Relaxed structures: AgMg(110) on HfO2(−111) (baddeleyite structure)

The metal film is strained to fit the substrate, and the learned potential PET-MAD placed it. DFT then relaxed the substrate's upper half and the film's two nearest planes, with the rest of the film rigid.

The strained film alone (24 Ag and 24 Mg atoms), relaxed in r2SCAN+rVV10:
48
Lattice="6.7021 0 0 -0.258 13.0265 0 0 0 28.8378" pbc="T T F"
Mg 4.939 3.843 16.037
Mg 4.836 8.334 16.015
Mg 1.402 12.604 16.003
Mg 1.566 4.003 16.08
Mg 1.495 8.236 16.103
Mg 4.767 12.653 16.109
Ag 0.048 1.766 16.439
Ag 3.192 1.76 16.448
Ag 3.321 6.093 16.427
Ag 6.449 6.108 16.423
Ag -0.193 10.458 16.45
Ag 3.089 10.463 16.427
Ag 3.272 3.934 18.542
Ag 3.193 8.271 18.538
Ag 6.49 8.275 18.535
Mg 4.97 1.749 18.63
Ag 6.579 3.939 18.558
Mg 1.532 6.107 18.625
Mg 4.794 10.464 18.644
Ag -0.242 12.612 18.572
Ag 3.053 12.619 18.554
Mg 1.617 1.784 18.702
Mg 4.884 6.104 18.7
Mg 1.455 10.421 18.672
Ag 3.295 1.764 20.961
Ag 6.646 1.764 20.961
Mg 1.576 3.935 20.961
Mg 4.927 3.935 20.961
Ag 3.209 6.106 20.961
Ag 6.56 6.106 20.961
Mg 1.49 8.277 20.961
Mg 4.841 8.277 20.961
Ag 3.123 10.448 20.961
Ag 6.474 10.448 20.961
Mg 1.404 12.619 20.961
Mg 4.755 12.619 20.961
Mg 1.619 1.764 23.285
Mg 4.97 1.764 23.285
Ag 3.252 3.935 23.285
Ag 6.603 3.935 23.285
Mg 1.533 6.106 23.285
Mg 4.884 6.106 23.285
Ag 3.166 8.277 23.285
Ag 6.517 8.277 23.285
Mg 1.447 10.448 23.285
Mg 4.798 10.448 23.285
Ag 3.08 12.619 23.285
Ag 6.431 12.619 23.285

The substrate's slab alone (24 Hf and 48 O atoms), relaxed in r2SCAN+rVV10:
72
Lattice="6.7021 0 0 -0.258 13.0265 0 0 0 28.8378" pbc="T T F"
O 1.703 1.589 5.5
O 4.925 8.103 5.5
O 4.651 2.442 5.941
O 1.171 8.955 5.941
O 3.186 5.781 6.031
O 6.408 12.294 6.031
Hf 6.648 1.502 6.378
O 0.093 3.618 6.38
Hf 3.168 8.015 6.378
O 3.315 10.131 6.38
Hf 4.805 4.388 6.647
Hf 1.325 10.902 6.647
O 6.168 5.974 6.684
O 2.688 12.487 6.684
Hf 3.057 1.513 6.936
Hf 1.404 5.097 6.925
Hf 6.279 8.026 6.936
Hf 4.626 11.61 6.925
O 2.854 3.661 7.435
O 6.076 10.174 7.435
O 5.052 0.548 7.64
O 1.572 7.061 7.64
O 1.117 1.445 7.983
O 4.339 7.959 7.983
O 5.04 4.091 8.615
O 1.56 10.605 8.615
O 1.119 4.788 8.985
O 4.341 11.302 8.985
O 3.332 1.727 9.221
O -0.148 8.24 9.221
Hf 3.088 3.913 9.527
Hf 6.31 10.426 9.527
O 3.292 5.942 9.63
O -0.188 12.456 9.63
Hf 4.828 0.315 9.787
Hf 1.348 6.828 9.787
Hf 1.358 0.984 9.957
Hf 4.58 7.497 9.957
O 6.114 1.894 10.106
O 2.634 8.407 10.106
Hf 6.303 3.931 10.23
Hf 2.823 10.444 10.23
O 6.098 6.084 10.524
O 2.618 12.597 10.524
O 1.585 3.031 10.762
O 4.807 9.545 10.762
O 4.363 3.739 11.138
O 0.882 10.252 11.138
O 1.595 6.378 11.766
O 4.817 12.892 11.766
O 1.143 0.753 12.1
O 4.365 7.266 12.1
O 6.553 4.163 12.325
O 3.073 10.677 12.325
Hf 1.307 2.723 12.814
Hf 6.361 6.307 12.821
Hf 4.529 9.236 12.814
Hf 2.881 12.82 12.821
O 3.243 1.847 13.067
Hf 4.604 3.433 13.105
O 6.465 8.36 13.067
Hf 1.124 9.947 13.105
O 2.615 4.203 13.366
Hf 2.768 6.32 13.368
O 5.837 10.716 13.366
Hf 5.99 12.834 13.368
O 6.228 2.035 13.71
O 2.748 8.548 13.71
O 4.759 5.381 13.814
O 1.279 11.894 13.814
O 1.012 6.234 14.253
O 4.234 12.747 14.253

The strained film alone (24 Ag and 24 Mg atoms), relaxed in r2SCAN+rVV10:
48
Lattice="6.7021 0 0 -0.258 13.0265 0 0 0 28.8378" pbc="T T F"
Mg 1.946 3.337 16.028
Mg 5.297 3.337 16.028
Mg 1.86 7.68 16.028
Mg 5.211 7.68 16.028
Mg 1.774 12.022 16.028
Mg 5.125 12.022 16.028
Ag 0.313 1.166 16.437
Ag 3.664 1.166 16.437
Ag 0.227 5.508 16.437
Ag 3.578 5.508 16.437
Ag 0.141 9.851 16.437
Ag 3.492 9.851 16.437
Ag 0.267 3.335 18.512
Ag 3.618 3.335 18.512
Ag 0.181 7.677 18.512
Ag 3.532 7.677 18.512
Ag 0.095 12.02 18.512
Ag 3.446 12.02 18.512
Mg 1.987 1.164 18.653
Mg 5.338 1.164 18.653
Mg 1.901 5.506 18.653
Mg 5.252 5.506 18.653
Mg 1.815 9.848 18.653
Mg 5.166 9.848 18.653
Ag 0.31 1.164 20.935
Ag 3.661 1.164 20.935
Mg 1.943 3.335 20.935
Mg 5.294 3.335 20.935
Ag 0.224 5.506 20.935
Ag 3.575 5.506 20.935
Mg 1.857 7.677 20.935
Mg 5.208 7.677 20.935
Ag 0.138 9.848 20.935
Ag 3.489 9.848 20.935
Mg 1.771 12.019 20.935
Mg 5.122 12.019 20.935
Mg 1.986 1.164 23.259
Mg 5.337 1.164 23.259
Ag 0.267 3.335 23.259
Ag 3.618 3.335 23.259
Mg 1.9 5.506 23.259
Mg 5.251 5.506 23.259
Ag 0.181 7.677 23.259
Ag 3.532 7.677 23.259
Mg 1.814 9.848 23.259
Mg 5.165 9.848 23.259
Ag 0.095 12.019 23.259
Ag 3.446 12.019 23.259
